Relaxed crystal structures

NiTcCl6 (R-3), relaxed in r2SCAN+rVV10:
{"group": "R-3", "cell": {"a": 5.905, "c": 16.214}, "sites": [["Tc", "3a", 0, 0, 0], ["Ni", "3b", 0, 0, 0.5], ["Cl", "18f", 0.3262, 0.3295, 0.0832]]}

CrTcCl6 (R-3), relaxed in r2SCAN+rVV10:
{"group": "R-3", "cell": {"a": 5.931, "c": 16.251}, "sites": [["Tc", "3a", 0, 0, 0], ["Cr", "3b", 0, 0, 0.5], ["Cl", "18f", 0.3262, 0.3305, 0.0836]]}

AgTcCl6 (P-1), relaxed in r2SCAN+rVV10:
{"group": "P-1", "cell": {"a": 6.681, "b": 6.702, "c": 6.523, "alpha": 54.92, "beta": 54.76, "gamma": 53.25}, "sites": [["Tc", "1a", 0, 0, 0], ["Ag", "1h", 0.5, 0.5, 0.5], ["Cl", "2i", 0.4003, 0.0479, 0.7831], ["Cl", "2i", 0.7725, 0.4051, 0.0633], ["Cl", "2i", 0.0582, 0.7678, 0.4123]]}

NaTcCl6 (R-3), relaxed in r2SCAN+rVV10:
{"group": "R-3", "cell": {"a": 6.221, "c": 16.92}, "sites": [["Na", "3a", 0, 0, 0], ["Tc", "3b", 0, 0, 0.5], ["Cl", "18f", 0.0106, 0.3793, 0.0886]]}

CsTcCl6 (R-3), relaxed in r2SCAN+rVV10:
{"group": "R-3", "cell": {"a": 9.179, "c": 8.762}, "sites": [["Cs", "3a", 0, 0, 0], ["Tc", "3b", 0, 0, 0.5], ["Cl", "18f", 0.042, 0.2237, 0.6535]]}

Na3TcCl6 (R-3), relaxed in r2SCAN:
{"group": "R-3", "cell": {"a": 6.69, "c": 18.856}, "sites": [["Tc", "3a", 0, 0, 0], ["Na", "3b", 0, 0, 0.5], ["Na", "6c", 0, 0, 0.31], ["Cl", "18f", 0.2748, 0.3127, 0.0739]]}

TcCl3 (R-3c), relaxed in r2SCAN:
{"group": "R-3c", "cell": {"a": 5.975, "c": 16.335}, "sites": [["Tc", "6b", 0, 0, 0], ["Cl", "18e", 0.3394, 0, 0.25]]}

AuTcCl6 (P-1), relaxed in r2SCAN:
{"group": "P-1", "cell": {"a": 7.026, "b": 6.983, "c": 6.376, "alpha": 57.81, "beta": 57.88, "gamma": 49.47}, "sites": [["Tc", "1a", 0, 0, 0], ["Au", "1h", 0.5, 0.5, 0.5], ["Cl", "2i", 0.3705, 0.0278, 0.8101], ["Cl", "2i", 0.7645, 0.406, 0.0849], ["Cl", "2i", 0.0813, 0.7478, 0.4128]]}

AgTcCl6 (P-1), relaxed in r2SCAN:
{"group": "P-1", "cell": {"a": 6.794, "b": 6.822, "c": 6.528, "alpha": 55.68, "beta": 55.54, "gamma": 52.56}, "sites": [["Tc", "1a", 0, 0, 0], ["Ag", "1h", 0.5, 0.5, 0.5], ["Cl", "2i", 0.3892, 0.046, 0.7899], ["Cl", "2i", 0.772, 0.3987, 0.0734], ["Cl", "2i", 0.0672, 0.7631, 0.4078]]}

NiTcCl6 (Fm-3m), relaxed in r2SCAN+rVV10:
{"group": "Fm-3m", "cell": {"a": 9.464}, "sites": [["Tc", "4a", 0, 0, 0], ["Ni", "4b", 0.5, 0.5, 0.5], ["Cl", "24e", 0.2487, 0, 0]]}
